Relaxed structures: Fm-3m PtSn2(111) on P4mm PbTiO3(100)

5 cells of PtSn2(111) on 6 of PbTiO3(100), with [1-21] along [001]; the film is strained by +4.6% and +2.4% in the plane and −3.7% along its normal. The learned potential PET-MAD placed the film on the substrate, for up to three pairs of terminations. DFT then relaxed up to 6 Å on each side of the interface, with the rest of the substrate held and the rest of the film rigid, and the same atoms of each slab alone.

The interface (90 O, 30 Pb, 20 Pt, 40 Sn and 30 Ti atoms), relaxed in r2SCAN+rVV10:
210
Lattice="0 8.2659 0 -11.686 -4.1329 0 0 0 46.08" pbc="T T F"
O -9.741 -1.552 6.945
O -5.845 -1.552 6.945
O -9.741 2.581 6.945
O -5.845 2.581 6.945
O -1.95 2.581 6.945
O -1.95 6.714 6.945
Pb -11.676 -0.173 6.956
Pb -7.781 -0.173 6.956
Pb -3.886 -0.173 6.956
Pb -11.676 3.959 6.956
Pb -7.781 3.959 6.956
Pb -3.886 3.959 6.956
Ti -9.734 -1.919 8.792
Ti -5.839 -1.919 8.792
O -7.793 -1.554 8.824
O -9.745 0.439 8.806
O -5.849 0.439 8.806
O -1.954 0.439 8.806
Ti -9.734 2.214 8.792
Ti -5.839 2.214 8.792
Ti -1.944 2.214 8.792
O -7.793 2.579 8.824
O -3.898 2.579 8.824
O -0.002 2.578 8.824
O -9.745 4.572 8.806
O -5.849 4.572 8.806
O -1.954 4.572 8.806
Ti -1.944 6.347 8.792
O -3.898 6.712 8.824
O -0.002 6.712 8.824
O -9.742 -1.575 10.797
O -5.847 -1.575 10.797
Pb -11.678 -0.014 10.82
Pb -7.783 -0.015 10.82
Pb -3.887 -0.015 10.82
O -9.742 2.558 10.797
O -5.847 2.558 10.797
O -1.951 2.558 10.797
Pb -11.678 4.118 10.82
Pb -7.783 4.118 10.82
Pb -3.887 4.118 10.82
O -1.951 6.691 10.797
Ti -9.738 -1.902 12.731
Ti -5.843 -1.902 12.731
O -7.791 -1.59 12.731
O -9.738 0.443 12.731
O -5.843 0.443 12.731
O -1.948 0.443 12.731
Ti -9.738 2.231 12.731
Ti -5.843 2.231 12.731
Ti -1.948 2.231 12.731
O -7.791 2.542 12.731
O -3.895 2.542 12.731
O 0 2.542 12.731
O -9.738 4.576 12.731
O -5.843 4.576 12.731
O -1.948 4.576 12.731
Ti -1.948 6.364 12.731
O -3.895 6.676 12.731
O 0 6.676 12.731
O -9.738 -1.59 14.678
O -5.843 -1.59 14.678
Pb -7.791 0.016 14.678
Pb -3.895 0.016 14.678
Pb 0 0.016 14.678
O -9.738 2.542 14.678
O -5.843 2.542 14.678
O -1.948 2.542 14.678
Pb -7.791 4.149 14.678
Pb -3.895 4.149 14.678
Pb 0 4.149 14.678
O -1.948 6.676 14.678
Ti -9.738 -1.902 16.626
Ti -5.843 -1.902 16.626
O -7.791 -1.59 16.626
O -9.738 0.443 16.626
O -5.843 0.443 16.626
O -1.948 0.443 16.626
Ti -9.738 2.231 16.626
Ti -5.843 2.231 16.626
Ti -1.948 2.231 16.626
O -7.791 2.542 16.626
O -3.895 2.542 16.626
O 0 2.542 16.626
O -9.738 4.576 16.626
O -5.843 4.576 16.626
O -1.948 4.576 16.626
Ti -1.948 6.364 16.626
O -3.895 6.676 16.626
O 0 6.676 16.626
O -9.738 -1.59 18.574
O -5.843 -1.59 18.574
Pb -7.791 0.016 18.574
Pb -3.895 0.016 18.574
Pb 0 0.016 18.574
O -9.738 2.542 18.574
O -5.843 2.542 18.574
O -1.948 2.542 18.574
Pb -7.791 4.149 18.574
Pb -3.895 4.149 18.574
Pb 0 4.149 18.574
O -1.948 6.676 18.574
Ti -9.743 -1.895 20.514
Ti -5.843 -1.884 20.522
O -11.681 -1.583 20.525
O -7.784 -1.581 20.521
O -9.73 0.458 20.523
O -5.842 0.455 20.52
O -1.955 0.458 20.522
Ti -9.73 2.233 20.498
Ti -5.842 2.229 20.494
Ti -1.956 2.232 20.498
O -7.788 2.566 20.515
O -3.897 2.565 20.515
O -9.739 4.597 20.512
O -5.842 4.607 20.53
O -1.947 4.598 20.514
Ti -1.943 6.372 20.514
O -3.901 6.685 20.521
O -0.004 6.683 20.525
O -9.733 2.576 22.436
O -5.842 2.584 22.43
O -1.953 2.573 22.437
Pb -11.663 -4.081 22.501
O -9.695 -1.611 22.492
O -5.842 -1.593 22.537
Pb -7.799 -0.003 22.514
Pb -3.886 -0.003 22.514
Pb -7.772 4.209 22.504
Pb -3.913 4.21 22.505
Pb -0.023 4.186 22.501
O -1.989 6.658 22.492
Ti -9.638 2.194 24.285
Ti -5.844 2.186 24.273
Ti -2.05 2.193 24.286
O -11.633 2.499 24.327
O -7.771 2.488 24.277
O -3.915 2.487 24.28
O -0.052 2.499 24.327
Ti -9.889 -1.861 24.396
O -9.734 0.428 24.38
O -5.843 0.43 24.428
O -1.952 0.427 24.386
O -5.843 4.65 24.441
Ti -1.796 6.406 24.397
Ti -5.842 -1.8 24.493
O -9.802 4.591 24.459
O -1.883 4.593 24.45
O -7.824 -1.494 24.584
O -3.86 6.77 24.585
Sn -8.114 -0.325 26.482
Sn -3.573 -0.328 26.488
Sn -10.534 3.967 26.576
Sn -5.84 3.954 26.614
Sn -1.139 3.963 26.565
Pt -5.849 -1.682 27.427
Pt -10.398 -1.633 27.385
Pt -8.273 2.496 27.411
Pt -3.422 2.508 27.408
Pt -1.29 6.624 27.39
Sn -10.545 1.108 28.236
Sn -5.858 1.1 28.241
Sn -1.165 1.11 28.233
Sn -8.171 5.224 28.259
Sn -3.528 5.226 28.256
Sn -10.526 -1.576 30.118
Sn -8.199 2.538 30.121
Sn -3.513 2.532 30.113
Sn -1.178 6.698 30.126
Sn -5.855 -1.565 30.158
Pt -10.552 1.189 31.022
Pt -5.87 1.201 31.03
Pt -1.177 1.2 31.02
Pt -8.205 5.309 31.01
Pt -3.518 5.302 31.006
Sn -8.207 -0.202 31.845
Sn -3.532 -0.202 31.845
Sn -10.544 3.93 31.845
Sn -5.869 3.93 31.845
Sn -1.195 3.93 31.845
Sn -10.544 1.188 33.747
Sn -5.869 1.188 33.747
Sn -1.195 1.188 33.747
Sn -8.206 5.321 33.747
Sn -3.532 5.321 33.747
Pt -8.207 -0.196 34.59
Pt -3.533 -0.196 34.59
Pt -10.544 3.937 34.59
Pt -5.87 3.937 34.59
Pt -1.196 3.937 34.59
Sn -10.545 -1.575 35.412
Sn -5.87 -1.575 35.412
Sn -8.207 2.558 35.412
Sn -3.533 2.558 35.412
Sn -1.196 6.691 35.412
Sn -8.206 -0.174 37.388
Sn -3.531 -0.174 37.388
Sn -10.543 3.959 37.388
Sn -5.868 3.959 37.388
Sn -1.194 3.959 37.388
Pt -10.543 -1.566 38.086
Pt -5.869 -1.566 38.086
Pt -8.206 2.567 38.086
Pt -3.532 2.567 38.086
Pt -1.194 6.7 38.086
Sn -10.544 1.192 39.128
Sn -5.87 1.192 39.128
Sn -1.196 1.192 39.128
Sn -8.207 5.325 39.128
Sn -3.533 5.325 39.128

The strained slab of Fm-3m PtSn2(111) alone (20 Pt and 40 Sn atoms), relaxed in r2SCAN+rVV10:
60
Lattice="0 8.2659 0 -11.686 -4.1329 0 0 0 25.92" pbc="T T F"
Sn -8.175 -0.183 6.704
Sn -3.501 -0.183 6.705
Sn -10.512 3.95 6.705
Sn -5.838 3.95 6.704
Sn -1.163 3.95 6.705
Pt -10.527 -1.576 7.668
Pt -5.852 -1.575 7.668
Pt -8.19 2.558 7.668
Pt -3.515 2.557 7.668
Pt -1.178 6.69 7.668
Sn -10.536 1.172 8.36
Sn -5.861 1.173 8.36
Sn -1.187 1.172 8.36
Sn -8.198 5.306 8.36
Sn -3.524 5.305 8.36
Sn -10.515 -1.551 10.33
Sn -5.841 -1.552 10.33
Sn -8.178 2.581 10.33
Sn -3.504 2.581 10.33
Sn -1.166 6.714 10.33
Pt -10.517 1.21 11.127
Pt -5.843 1.21 11.127
Pt -1.169 1.21 11.127
Pt -8.18 5.343 11.127
Pt -3.506 5.343 11.127
Sn -8.187 -0.172 12.008
Sn -3.513 -0.172 12.008
Sn -10.524 3.961 12.008
Sn -5.85 3.961 12.008
Sn -1.175 3.961 12.008
Sn -10.524 1.219 13.91
Sn -5.85 1.219 13.91
Sn -1.175 1.219 13.91
Sn -8.187 5.352 13.91
Sn -3.512 5.352 13.91
Pt -8.188 -0.165 14.753
Pt -3.513 -0.165 14.753
Pt -10.525 3.968 14.753
Pt -5.85 3.968 14.753
Pt -1.176 3.968 14.753
Sn -10.525 -1.544 15.575
Sn -5.851 -1.544 15.575
Sn -8.188 2.588 15.575
Sn -3.514 2.588 15.575
Sn -1.176 6.721 15.575
Sn -8.186 -0.143 17.551
Sn -3.512 -0.143 17.551
Sn -10.523 3.99 17.551
Sn -5.849 3.99 17.551
Sn -1.174 3.99 17.551
Pt -10.524 -1.536 18.249
Pt -5.849 -1.536 18.249
Pt -8.187 2.597 18.249
Pt -3.512 2.597 18.249
Pt -1.175 6.73 18.249
Sn -10.525 1.222 19.291
Sn -5.851 1.222 19.291
Sn -1.176 1.222 19.291
Sn -8.188 5.355 19.291
Sn -3.513 5.355 19.291

The interface (90 O, 30 Pb, 20 Pt, 40 Sn and 30 Ti atoms), relaxed in r2SCAN+rVV10:
210
Lattice="0 8.2659 0 -11.686 -4.1329 0 0 0 46.08" pbc="T T F"
O -11.683 -1.623 6.762
O -7.788 -1.623 6.762
O -11.683 2.51 6.762
O -7.788 2.51 6.762
O -3.892 2.51 6.762
O -3.892 6.643 6.762
O -9.738 0.468 6.872
O -5.842 0.468 6.872
O -1.947 0.468 6.872
O -9.738 4.601 6.872
O -5.842 4.601 6.872
O -1.947 4.601 6.872
Ti -9.741 -1.897 6.95
Ti -5.845 -1.897 6.95
Ti -9.741 2.236 6.95
Ti -5.845 2.236 6.95
Ti -1.95 2.236 6.95
Ti -1.95 6.369 6.95
Pb -7.791 0.076 8.615
Pb -3.896 0.076 8.615
Pb 0 0.076 8.615
Pb -7.791 4.209 8.615
Pb -3.896 4.209 8.615
Pb 0 4.209 8.615
O -9.738 -1.621 8.76
O -5.843 -1.621 8.76
O -9.738 2.512 8.76
O -5.843 2.512 8.76
O -1.948 2.512 8.76
O -1.948 6.645 8.76
Ti -9.745 -1.906 10.746
Ti -5.849 -1.906 10.746
O -7.79 -1.584 10.723
O -9.74 0.461 10.726
O -5.844 0.461 10.726
O -1.949 0.462 10.726
Ti -9.745 2.227 10.746
Ti -5.849 2.227 10.746
Ti -1.954 2.227 10.746
O -7.79 2.549 10.723
O -3.894 2.549 10.723
O 0.001 2.549 10.723
O -9.74 4.594 10.726
O -5.844 4.594 10.726
O -1.949 4.594 10.726
Ti -1.954 6.36 10.746
O -3.894 6.682 10.723
O 0.001 6.682 10.723
O -9.738 -1.59 12.659
O -5.843 -1.59 12.659
Pb -7.791 0.016 12.659
Pb -3.895 0.016 12.659
Pb 0 0.016 12.659
O -9.738 2.542 12.659
O -5.843 2.542 12.659
O -1.948 2.542 12.659
Pb -7.791 4.149 12.659
Pb -3.895 4.149 12.659
Pb 0 4.149 12.659
O -1.948 6.676 12.659
Ti -9.738 -1.902 14.607
Ti -5.843 -1.902 14.607
O -7.791 -1.59 14.607
O -9.738 0.443 14.607
O -5.843 0.443 14.607
O -1.948 0.443 14.607
Ti -9.738 2.231 14.607
Ti -5.843 2.231 14.607
Ti -1.948 2.231 14.607
O -7.791 2.542 14.607
O -3.895 2.542 14.607
O 0 2.542 14.607
O -9.738 4.576 14.607
O -5.843 4.576 14.607
O -1.948 4.576 14.607
Ti -1.948 6.364 14.607
O -3.895 6.676 14.607
O 0 6.676 14.607
O -9.738 -1.59 16.554
O -5.843 -1.59 16.554
Pb -7.791 0.016 16.554
Pb -3.895 0.016 16.554
Pb 0 0.016 16.554
O -9.738 2.542 16.554
O -5.843 2.542 16.554
O -1.948 2.542 16.554
Pb -7.791 4.149 16.554
Pb -3.895 4.149 16.554
Pb 0 4.149 16.554
O -1.948 6.676 16.554
Ti -9.738 -1.902 18.502
Ti -5.843 -1.902 18.502
O -7.791 -1.59 18.502
O -9.738 0.443 18.502
O -5.843 0.443 18.502
O -1.948 0.443 18.502
Ti -9.738 2.231 18.502
Ti -5.843 2.231 18.502
Ti -1.948 2.231 18.502
O -7.791 2.542 18.502
O -3.895 2.542 18.502
O 0 2.542 18.502
O -9.738 4.576 18.502
O -5.843 4.576 18.502
O -1.948 4.576 18.502
Ti -1.948 6.364 18.502
O -3.895 6.676 18.502
O 0 6.676 18.502
Pb -11.68 -4.129 20.434
Pb -7.779 -0.003 20.435
Pb -3.869 0.005 20.43
O -9.739 2.571 20.424
O -5.842 2.567 20.422
Pb -7.796 4.136 20.435
Pb -3.923 4.138 20.43
Pb -0.008 4.131 20.435
O -1.948 6.701 20.423
O -9.738 -1.606 20.472
O -5.863 -1.596 20.451
O -1.926 2.536 20.453
O -11.682 2.561 22.348
O -7.794 2.559 22.346
Ti -5.83 -1.861 22.418
Ti -9.737 -1.835 22.44
O -9.739 0.382 22.378
O -5.852 0.394 22.392
O -1.966 0.489 22.425
Ti -9.738 2.16 22.394
Ti -5.845 2.181 22.402
Ti -1.959 2.275 22.417
O -3.898 2.559 22.363
O -1.937 4.527 22.391
O -5.825 4.62 22.419
Ti -1.945 6.313 22.401
O -3.891 6.692 22.362
O -7.78 -1.578 22.471
O -0.009 2.553 22.474
O -9.737 4.643 22.471
O -9.737 2.547 24.213
O -5.845 2.557 24.222
Pb -11.602 4.03 24.237
Pb -7.877 4.029 24.238
O -1.945 6.691 24.223
Pb -3.679 -0.025 24.266
Pb -4.107 4.107 24.264
O -5.755 -1.561 24.42
Pb -7.689 -0.019 24.379
O -2.038 2.579 24.424
Pb -0.096 4.114 24.382
O -9.735 -1.49 24.46
Sn -9.728 -1.801 26.627
Sn -5.245 -1.801 26.6
Sn -2.528 2.344 26.605
Sn -7.349 2.356 26.849
Sn -0.416 6.485 26.843
Pt -7.432 -0.419 27.567
Pt -2.741 -0.347 27.589
Pt -0.317 3.716 27.571
Pt -4.999 3.78 27.58
Pt -9.717 3.807 27.692
Sn -9.712 1.019 28.4
Sn -5.029 1.013 28.364
Sn -0.361 0.99 28.422
Sn -7.373 5.12 28.422
Sn -2.706 5.149 28.361
Sn -7.36 -0.407 30.29
Sn -2.711 -0.419 30.289
Sn -5.028 3.711 30.287
Sn -0.369 3.722 30.296
Sn -9.712 3.714 30.358
Pt -9.701 0.942 31.171
Pt -5.024 0.965 31.16
Pt -0.365 0.964 31.177
Pt -7.354 5.087 31.178
Pt -2.695 5.082 31.159
Sn -9.697 -1.795 32.009
Sn -7.36 2.338 32.009
Sn -2.685 2.338 32.009
Sn -5.022 6.471 32.009
Sn -0.348 6.471 32.009
Sn -9.697 0.948 33.911
Sn -5.022 0.948 33.911
Sn -0.348 0.948 33.911
Sn -7.359 5.081 33.911
Sn -2.685 5.081 33.911
Pt -9.697 -1.801 34.754
Pt -7.36 2.332 34.754
Pt -2.686 2.332 34.754
Pt -5.023 6.465 34.754
Pt -0.349 6.465 34.754
Sn -7.361 -0.422 35.577
Sn -2.686 -0.422 35.577
Sn -9.698 3.711 35.577
Sn -5.023 3.711 35.577
Sn -0.349 3.711 35.577
Sn -9.696 -1.824 37.552
Sn -7.359 2.309 37.552
Sn -2.684 2.309 37.552
Sn -5.021 6.442 37.552
Sn -0.347 6.442 37.552
Pt -7.359 -0.431 38.25
Pt -2.685 -0.431 38.25
Pt -9.696 3.702 38.25
Pt -5.022 3.702 38.25
Pt -0.347 3.702 38.25
Sn -9.698 0.944 39.292
Sn -5.023 0.944 39.292
Sn -0.349 0.944 39.292
Sn -7.36 5.077 39.292
Sn -2.686 5.077 39.292
